Relaxed structures: amorphous Ge45Se28S19Te8

A learned potential made each cell by melting and quenching, and DFT then relaxed it at 0 K.

A cell of the glass, with its volume free (45 Ge, 19 S, 28 Se and 8 Te atoms), relaxed in r2SCAN+rVV10:
100
Lattice="14.0546 0 0 0 14.0546 0 0 0 14.0546" pbc="T T T"
Te 8.485 1.472 0.035
Se 12.988 6.148 0.11
S 12.902 10.912 0.346
Ge 3.65 11.586 0.382
Ge 7.812 11.482 0.574
S 2.246 7.34 0.79
Ge 0.625 2.021 0.885
Ge 0.542 12.35 0.941
Se 5.311 3.735 1.05
Ge 11.103 12.404 1.071
Ge 4.462 8.509 1.256
S 4.847 0.026 1.424
Te 8.875 5.409 1.431
Se 7.332 9.351 1.409
Ge 13.188 4.212 1.661
Ge 0.238 7.717 1.911
Se 13.515 0.07 2.07
Ge 7.598 3.105 2.26
Se 1.969 11.045 2.266
S 8.009 12.928 2.313
Ge 4.408 2.012 2.352
S 2.17 2.386 2.726
Ge 2.811 4.859 2.748
Ge 10.937 4.376 2.78
Se 5.209 6.867 3.025
Ge 9.992 7.561 3.098
Se 11.034 10.841 3.071
S 0.418 5.502 3.18
Te 10.265 1.951 3.385
Ge 9.11 11.807 3.95
S 5.557 10.46 4.202
Ge 4.696 8.471 4.635
Ge 1.62 13.025 4.601
Ge 5.168 1.986 4.709
Se 11.027 5.804 4.672
S 8.368 7.887 4.744
Se 2.371 8.597 4.738
Ge 7.677 9.999 4.825
Te 6.749 4.044 5.029
Se 6.145 13.943 5.146
Se 13.678 2.679 5.246
Se 14 11.335 5.491
Ge 0.088 5.179 5.635
Ge 9.154 2.945 5.654
Te 2.918 4.953 5.68
S 9.669 13.039 5.748
Ge 8.169 0.682 6.117
S 3.295 12.168 6.089
Ge 3.298 2.424 6.224
Ge 1.209 1.054 6.302
Ge 1.951 10.456 6.276
Ge 11.577 2.079 6.682
Se 5.677 7.685 6.779
Ge 7.27 9.612 7.289
Se 12.162 4.041 8.019
Se 12.127 10.758 8.221
Se 8.314 4.696 8.431
Te 9.276 8.161 8.391
Se 2.019 9.235 8.367
Ge 4.238 2.609 8.487
Ge 4.325 8.858 8.497
Se 5.661 10.797 8.642
Te 8.004 0.627 8.761
S 12.437 0.753 8.778
Ge 0.719 1.026 8.806
Ge 6.72 2.903 9.035
Ge 12.826 12.675 9.406
Se 1.116 12.771 9.414
Ge 10.442 4.103 9.613
Se 2.792 4.178 9.564
Ge 10.525 10.034 9.84
Te 4.212 0.371 9.852
S 4.656 7.217 9.97
S 8.992 11.595 9.994
Ge 8.232 6.503 10.411
Ge 1.406 2.521 10.715
Se 10.663 6.081 10.848
Se 10.166 2.29 11.067
Se 6.378 3.577 11.348
S 1.196 7.056 11.333
Se 13.464 3.724 11.412
S 11.46 9.138 11.625
S 12.097 12.744 11.551
S 7.02 9.418 11.683
Ge 5.074 8.413 11.823
Ge 9.586 12.903 11.823
Ge 4.699 1.887 12.018
Ge 13.282 10.644 11.996
Se 3.294 9.946 12.189
Ge 8.77 3.686 12.523
Ge 0.637 5.332 12.583
Se 6.423 12.371 12.867
Ge 2.4 2.139 13
Ge 1.255 8.667 12.997
Se 1.853 12.859 13.131
Ge 7.878 7.976 13.371
S 9.706 11.083 13.511
Ge 6.068 0.567 13.623
S 2.408 4.417 13.589
Se 5.461 6.841 13.565

A cell of the glass, with its volume free (45 Ge, 19 S, 28 Se and 8 Te atoms), relaxed in r2SCAN+rVV10:
100
Lattice="13.9439 0 0 0 13.9439 0 0 0 13.9439" pbc="T T T"
Se 1.33 4.098 0.025
S 8.352 2.152 0.237
Te 11.202 -0.001 0.479
Ge 6.133 1.285 0.675
Se 13.104 7.447 0.775
Ge 3.735 5.617 0.893
Se 1.577 10.462 0.936
Ge 8.362 4.407 0.991
Se 10.907 4.367 1.027
S 6.047 6.827 1.108
Ge 1.102 12.752 1.091
S 2.958 0.09 1.329
Te 5.337 10.724 1.512
Ge 10.11 2.005 1.915
S 5.252 3.04 1.909
Ge 8.561 8.717 2.35
Ge 13.049 13.711 2.276
Se 13.597 2.041 2.591
Te 9.448 11.185 2.847
S 6.879 0.199 2.861
Ge 0.346 7.35 2.886
Ge 6.064 8.342 2.9
Ge 2.987 10.156 2.852
Ge 2.909 7.495 3.063
Se 10.22 7.228 3.221
Ge 6.929 11.896 3.269
Ge 6.895 3.551 3.464
Ge 3.063 0.081 3.608
Se 13.365 5.398 3.831
Se 13.491 9.284 4.021
S 12.683 12.423 4.035
Ge 1.43 1.875 4.22
Se 2.662 3.87 4.158
S 6.177 5.702 4.433
Se 2.375 11.877 4.431
Ge 5.385 0.313 4.674
Ge 11.34 8.678 4.779
Se 9.717 0.421 4.872
Se 10.936 3.829 5.257
S 5.629 2.488 5.443
Se 2.615 7.202 5.544
Ge 10.121 10.751 5.471
Ge 1.04 5.104 5.658
Te 6.312 11.916 5.813
Se 13.792 1.657 6.037
Ge 11.529 13.081 5.955
Te 7.918 9.357 6.118
Ge 4.367 5.477 6.212
Ge 7.499 5.59 6.321
Ge 9.59 2.204 6.378
Ge 9.964 5.662 6.384
Se 11.522 7.365 6.781
Ge 7.348 3.16 6.907
Se 3.342 13.835 7.649
Ge 5.97 6.829 7.827
Te 3.71 10.007 7.772
S 10.792 1.491 8.224
Ge 0.625 2.332 8.153
S 2.651 3.292 8.285
S 7.605 0.109 8.419
Se 0.046 8.65 8.479
S 13.282 4.262 8.591
Se 9.537 4.983 8.734
S 11.296 11.259 8.741
Ge 7.114 8.935 8.828
Ge 6.505 2.021 8.971
Ge 3.963 1.642 9.147
Ge 11.211 3.453 9.205
Ge 6.733 11.667 9.214
Ge 3.344 12.089 9.265
S 6.201 5.273 9.536
Ge 2.213 8.726 9.473
S 13.94 0.757 9.574
Se 2.903 6.478 9.654
Se 9.23 8.144 9.785
Ge 13.11 10.428 9.813
Ge 8.968 0.533 10.326
Ge 10.058 10.256 10.37
Ge 1.222 11.673 10.602
S 5.029 12.326 10.697
S 7.45 2.261 10.948
Ge 13.85 4.183 11.04
Ge 4.902 6.335 10.97
Se 8.302 11.662 11.199
S 13.747 6.427 11.417
Se 11.352 3.299 11.581
Se 2.087 9.699 11.616
Te 3.197 1.335 11.708
Se 5.801 8.421 11.686
Ge 0.373 1.508 11.784
Ge 2.604 4.014 11.754
Se 11.897 9.734 11.786
Se 8.229 5.332 12.513
Te 13.899 12.829 12.609
Se 4.879 4.633 12.67
Ge 10.82 5.678 12.801
Ge 7.311 7.417 13.256
Ge 0.794 6.388 13.436
S 2.759 7.415 13.631
Se 9.003 8.896 13.896

A cell of the glass, with its volume free (45 Ge, 19 S, 28 Se and 8 Te atoms), relaxed in r2SCAN+rVV10:
100
Lattice="13.9152 0 0 0 13.9152 0 0 0 13.9152" pbc="T T T"
Se 0.055 0.143 0.131
Se 11.219 11.832 0.109
Se 7.926 3.196 0.232
Se 2.309 6.218 0.227
Ge 0.735 2.445 0.283
Se 3.107 2.394 0.559
Ge 5.022 9.686 0.581
Ge 10.527 8.413 0.679
Se 7.391 9.597 0.898
S 5.68 5.684 1.225
Ge 4.122 7.364 1.214
S 9.458 6.262 1.294
Ge 0.256 6.738 1.582
Ge 12.137 13.487 1.608
S 5.375 0.574 2.05
Ge 3.048 0.366 2.205
S 0.126 3.434 2.225
Se 0.887 9.185 2.245
Te 10.673 1.574 2.294
Se 4.376 10.864 2.593
Ge 2.562 3.848 2.7
Ge 12.275 10.114 2.722
Ge 11.247 5.678 2.77
Se 8.288 12.22 2.815
Ge 7.746 5.9 3.012
Ge 5.964 12.63 3.071
Se 12.751 12.339 3.598
Ge 0.224 1.481 3.746
Se 3.874 7.185 3.742
S 9.67 4.262 3.917
Ge 9.207 0.23 3.985
S 2.56 1.922 4.126
Ge 1.68 8.146 4.233
Te 8.037 8.488 4.274
S 7.571 1.686 4.488
Ge 10.534 7.521 4.487
Se 0.253 6.404 4.942
Se 11.899 9.41 5.142
Ge 4.878 9.199 5.214
Se 12.998 2.985 5.448
Se 5.369 12.526 5.367
Ge 9.664 10.668 5.693
Te 2.106 10.03 5.96
Ge 6.715 0.446 6.122
Ge 9.346 4.653 6.112
Ge 10.192 13.232 6.075
S 7.2 5.191 6.175
S 10.803 6.393 6.507
Ge 11.485 1.529 6.709
S 2.986 4.956 6.727
S 1.891 13.778 6.764
Se 5.123 2.006 6.932
Ge 1.202 6.212 7.198
Ge 7.572 7.284 7.239
Se 12.875 11.792 7.313
S 8.326 13.512 7.42
Se 5.147 7.828 7.456
Ge 0.795 3.006 7.569
Se 9.858 3.034 7.709
Ge 3.611 0.538 8.06
Ge 1.526 8.49 8.155
Te 9.617 9.941 8.325
S 13.722 4.969 8.384
Ge 0.387 13.3 8.377
Ge 4.366 5.591 8.488
Ge 10.613 7.42 8.773
Se 4.776 12.501 8.779
Te 12.827 1.461 9.044
Te 13.127 8.47 9.433
Te 7.858 5.584 9.521
Ge 11.975 11.015 9.524
Ge 5.908 3.695 9.673
Te 2.713 1.987 9.989
Ge 3.133 8.622 10.102
Ge 5.437 9.799 10.061
Se 1.2 12.112 10.228
Se 2.873 6.274 10.304
Se 7.877 1.955 10.645
S 9.47 12.608 10.684
Ge 5.442 13.661 10.821
Se 10.599 4.774 11.626
Ge 7.392 12.19 11.562
Ge 1.868 0.037 11.736
S 6.332 8.259 11.701
S 5.069 3.956 11.898
Ge 8.41 6.635 11.907
Se 2.071 9.467 12.109
Ge 9.377 2.845 12.233
Se 10.045 9.126 12.151
Ge 4.185 10.597 12.233
Se 0.105 3.878 12.472
Ge 7.789 9.856 12.473
S 11.044 1.401 12.626
Ge 6.226 1.795 12.577
S 3.957 12.891 12.552
Ge 9.936 13.37 12.726
Ge 6.663 5.126 13.074
Se 12.598 7.202 13.546
S 7.835 13.422 13.49
Ge 11.981 4.689 13.739

A cell of the glass, with its volume free (45 Ge, 19 S, 28 Se and 8 Te atoms), relaxed in r2SCAN+rVV10:
100
Lattice="13.9883 0 0 0 13.9883 0 0 0 13.9883" pbc="T T T"
Ge 2.414 1.284 0.025
Ge 4.469 5.906 0.001
Se 1.523 9.593 0.266
S 2.11 6.109 0.536
S 12.026 8.281 0.501
Se 8.505 8.156 0.668
Ge 5.093 13.079 0.895
Se 12.877 12.018 1.024
Ge 10.365 5.548 1.135
Se 11.408 1.707 1.2
Se 2.696 13.343 1.338
S 1.832 2.938 1.357
Ge 10.639 11.298 1.624
Se 12.892 5.248 1.72
Ge 9.429 3.225 1.916
Te 4.543 7.923 1.897
Ge 8.004 13.19 1.93
S 5.635 2.156 1.964
Ge 5.121 4.487 2.108
Ge 6.999 7.43 2.326
Ge 11.05 9 2.415
Ge 12.489 3.212 2.827
S 7.228 5.214 2.798
Ge 7.71 1.592 2.883
Te 5.899 11.779 3.175
S 9.81 12.589 3.231
S 1.958 11.088 3.722
S 13.475 13.497 3.752
Ge 10.104 7.287 4.142
Se 10.548 3.519 4.177
Ge 12.804 9.397 4.246
Te 3.688 4.88 4.31
Se 0.251 2.828 4.354
Se 7.757 8.41 4.386
Ge 2.598 9.114 4.72
Ge 13.985 11.554 4.699
Te 3.216 0.886 4.839
S 0.519 8.065 4.913
Ge 7.052 2.123 5.22
Ge 10.482 1.046 5.34
Ge 5.028 13.091 5.284
Ge 13.02 1.02 5.403
Ge 4.716 2.866 5.566
Ge 6.434 6.435 5.579
S 11.1 8.754 5.782
Se 6.932 0.025 6.386
Se 12.494 5.336 6.572
Se 8.831 5.556 6.617
Se 11.266 12.413 6.795
S 7.739 10.503 6.858
Te 3.802 11.35 6.85
Ge 13.7 12.291 7.04
Ge 8.304 3.215 7.054
S 5.358 7.649 7.301
Se 0.318 0.574 7.397
Ge 0.629 4.252 7.394
Ge 12.571 7.741 7.517
Se 10.25 2.026 7.622
Ge 5.74 9.811 7.626
Se 4.544 3.853 7.808
Se 1.622 6.458 8.507
Ge 8.796 7.213 8.574
Ge 11.184 4.667 8.664
Se 0.311 10.711 8.658
Ge 6.631 3.315 8.86
Ge 8.343 10.912 8.981
Ge 10.806 12.386 9.129
S 11.017 7.016 9.312
S 8.691 13.093 9.344
S 10.371 10.202 9.54
Se 13.431 3.581 9.696
Ge 3.823 6.046 9.981
Se 6.424 1.493 10.318
Te 7.47 5.445 10.307
Te 6.334 9.837 10.27
S 12.217 13.447 10.425
Ge 3.874 1.49 10.497
Ge 0.787 5.361 10.458
Se 3.704 12.893 10.528
Ge 13.895 11.882 10.759
S 2.599 4.477 11.353
Se 3.462 8.092 11.418
Se 9.943 1.804 11.528
S 12.791 10.09 11.627
Ge 5.86 12.331 11.605
Se 13.671 6.893 11.871
Ge 8.912 3.859 11.957
Se 0.932 0.843 12.248
Ge 1.882 12.508 12.311
Ge 12.007 2.652 12.746
Se 10.868 5.032 12.7
S 4.278 1.981 12.866
Ge 1.69 7.671 12.896
Ge 7.51 9.868 13.086
Te 9.407 11.712 13.35
Se 7.312 3.979 13.628
Se 5.13 10.912 13.578
Ge 6.493 1.533 13.689
Ge 0.729 4.265 13.771
Ge 13.23 10.05 13.795

A cell of the glass, with its volume free (45 Ge, 19 S, 28 Se and 8 Te atoms), relaxed in r2SCAN+rVV10:
100
Lattice="13.9422 0 0 0 13.9422 0 0 0 13.9422" pbc="T T T"
Se 2.026 6.521 0.088
Se 13.519 3.728 0.253
Ge 10.259 1.989 0.49
Ge 3.146 2.394 0.46
Se 6.895 4.349 0.555
Ge 4.392 7.328 0.806
S 11.493 6.839 0.856
S 1.639 0.724 1.007
Se 11.903 0.286 1.097
S 8.44 0.833 1.134
Se 5.106 1.192 1.164
Se 0.894 11.123 1.173
S 9.401 11.078 1.163
Ge 7.016 10.559 1.336
Ge 3.393 11.05 1.388
Ge 13.739 1.775 1.595
Ge 12.038 4.843 1.712
S 10.206 3.595 2.024
Ge 1.207 8.122 2.048
Ge 2.538 4.051 2.231
S 3.438 8.865 2.441
Se 4.51 5.516 2.704
Ge 11.337 7.401 3.045
Se 12.266 9.525 3.211
Ge 9.383 12.185 3.197
Se 6.909 12.405 3.176
Se 9.02 7.015 3.438
Ge 2.182 6.213 3.513
Ge 10.799 0.393 3.692
S 13.408 2.379 3.714
Se 3.364 12.359 3.7
Se 12.674 5.599 3.878
Se 3.199 2.468 4.053
S 12.385 12.612 4.21
Ge 10.902 10.848 4.705
Ge 5.395 10.972 4.67
Se 6.697 2.101 4.775
Ge 1.085 1.46 5.071
Ge 4.168 4.474 5.457
Ge 1.809 11.781 5.498
S 2.074 5.568 5.596
S 1.293 9.574 5.583
Ge 4.753 0.848 5.704
Ge 8.871 7.364 5.776
S 7.67 9.279 5.925
S 9.845 3.544 6.087
Ge 13.78 13.293 6.166
Se 9.34 13.623 6.177
S 4.35 7.978 6.332
Ge 8.373 1.906 6.382
Se 11.086 7.745 6.689
Se 0.53 2.96 6.909
Te 5.857 12.533 7.027
Ge 10.43 10.174 7.156
Te 7.407 5.88 7.297
Ge 2.529 8.852 7.319
Ge 6.283 8.244 7.423
Ge 3.292 12.159 7.458
Te 4.555 2.701 7.731
Ge 11.512 3.677 7.751
Te 12.9 10.811 8.159
S 1.037 7.477 8.259
S 1.836 13.779 8.324
Ge 2.128 2.126 8.439
Ge 9.718 0.313 8.517
S 7.924 1.673 8.586
Se 11.745 1.401 8.73
Se 2.929 10.416 9.028
Ge 11.843 6.995 9.198
S 3.834 5.506 9.509
Te 6.574 9.662 9.589
Se 10.194 5.145 9.679
Te 9.137 12.253 10.044
Ge 1.985 6.542 10.052
Ge 8.381 7.625 10.272
Ge 11.415 10.957 10.283
Ge 0.11 13.34 10.366
Te 0.066 4.906 10.645
Ge 1.521 2.736 10.775
Se 6.797 4.577 10.764
Se 10.662 8.678 10.812
Te 4.79 0.678 11.103
Ge 5.405 7.772 11.385
S 13.87 1.413 11.543
Se 2.057 12.375 11.627
Ge 4.648 5.17 11.753
Ge 3.64 2.837 12
S 0.127 8.991 12.008
Se 10.089 2.443 12.148
Ge 2.125 7.996 12.096
Ge 10.602 4.908 12.221
Se 12.259 12.008 12.305
Se 3.935 9.473 12.554
Ge 8.072 5.326 12.67
Se 7.561 7.81 12.745
Ge 0.521 11.058 12.776
Se 6.679 11.934 13.17
Ge 6.887 2.104 13.397
Ge 9.004 12.94 13.52
Ge 4.451 13.216 13.455

A cell of the glass, with its volume free (45 Ge, 19 S, 28 Se and 8 Te atoms), relaxed in r2SCAN+rVV10:
100
Lattice="13.8564 0 0 0 13.8564 0 0 0 13.8564" pbc="T T T"
Se 11.702 8.633 0.11
S 11.1 13.47 0.25
Se 3.481 3.78 0.356
Ge 12.825 2.257 0.475
S 13.573 4.652 0.525
Se 8.001 8.4 0.504
S 1.759 8.629 0.674
Ge 9.101 10.762 0.992
S 7.13 12.18 1.27
Se 10.528 3.28 1.351
Se 4.804 6.774 1.369
Ge 5.819 9.086 1.379
Ge 13.588 9.134 1.434
Ge 8.698 1.326 1.628
Ge 1.666 0.489 1.72
S 6.962 3.091 1.775
S 13.293 11.343 1.926
S 0.258 2.041 2.516
Ge 2.441 7.108 2.493
Ge 4.111 10.878 2.467
Ge 1.607 12.04 2.764
Se 3.786 0.742 3.05
Se 13.317 7.924 3.429
Ge 5.834 6.113 3.517
Ge 7.103 12.334 3.499
Se 11.095 13.83 3.521
Te 9.618 5.969 3.567
Ge 7.59 4.318 3.758
S 3.173 9.066 3.789
Ge 5.914 2.341 3.894
Ge 11.78 2.247 4.278
Se 7.595 0.598 4.443
S 5.197 11.559 4.411
Se 6.77 8.112 4.512
Ge 0.486 9.868 4.58
Te 8.816 10.698 4.561
S 0.969 13.126 4.735
Se 3.981 5.951 5.106
Ge 2.812 0.422 5.227
Ge 10.586 12.414 5.312
Ge 4.57 8.239 5.42
Te 13.06 5.288 5.554
S 9.846 2.836 5.803
Se 2.483 2.895 5.799
Ge 12.241 10.63 5.766
Ge 10.187 5.165 6.114
Se 12.989 1.262 6.292
Se 1.085 8.548 6.656
Ge 0.287 3.232 6.778
Se 10.996 8.79 6.798
S 2.88 11.203 6.821
Se 5.749 2.608 7.182
Ge 4.001 13.177 7.242
S 13.27 11.757 7.452
Ge 6.596 12.971 7.527
Ge 13.009 7.205 7.593
Ge 4.328 9.61 7.603
Te 9.89 13.496 7.692
Ge 11.028 2.183 7.778
Ge 3.486 2.966 8.257
Se 3.548 5.591 8.497
Ge 1.106 10.295 8.528
Te 6.597 10.369 8.514
Se 7.177 6.136 8.958
Se 0.441 3.27 9.114
Ge 1.056 5.647 9.149
Ge 11.573 11.757 9.052
Se 2.822 0.112 9.343
Ge 10.519 9.088 9.31
Ge 6.531 2.163 9.352
S 3.023 8.979 9.381
Se 8.841 2.704 9.547
Te 11.021 6.121 9.518
S 6.569 13.812 9.778
Ge 1.213 12.248 10.097
Ge 8.837 4.997 10.22
Ge 5.269 5.444 10.196
Te 13.081 9.087 10.404
Se 12.913 13.326 10.485
Se 5.273 3.235 11.082
Ge 4.45 12.627 11.061
Se 0.955 5.977 11.606
S 11.629 3.251 11.65
S 4.93 6.844 11.859
Ge 6.843 8.383 11.884
Ge 3.026 9.106 11.97
Te 9.359 11.099 11.982
Ge 10.309 13.771 11.96
S 1.302 2.119 12.075
Se 2.122 11.621 12.194
Ge 12.238 5.537 12.375
S 8.553 5.092 12.463
Ge 11.98 10.549 12.497
Se 8.356 1.376 12.789
Se 4.809 0.418 12.887
Ge 9.812 3.267 12.924
Se 5.202 10.048 12.865
Ge 1.453 4.124 13.071
Ge 2.853 1.492 13.629
Ge 13.197 12.608 13.599
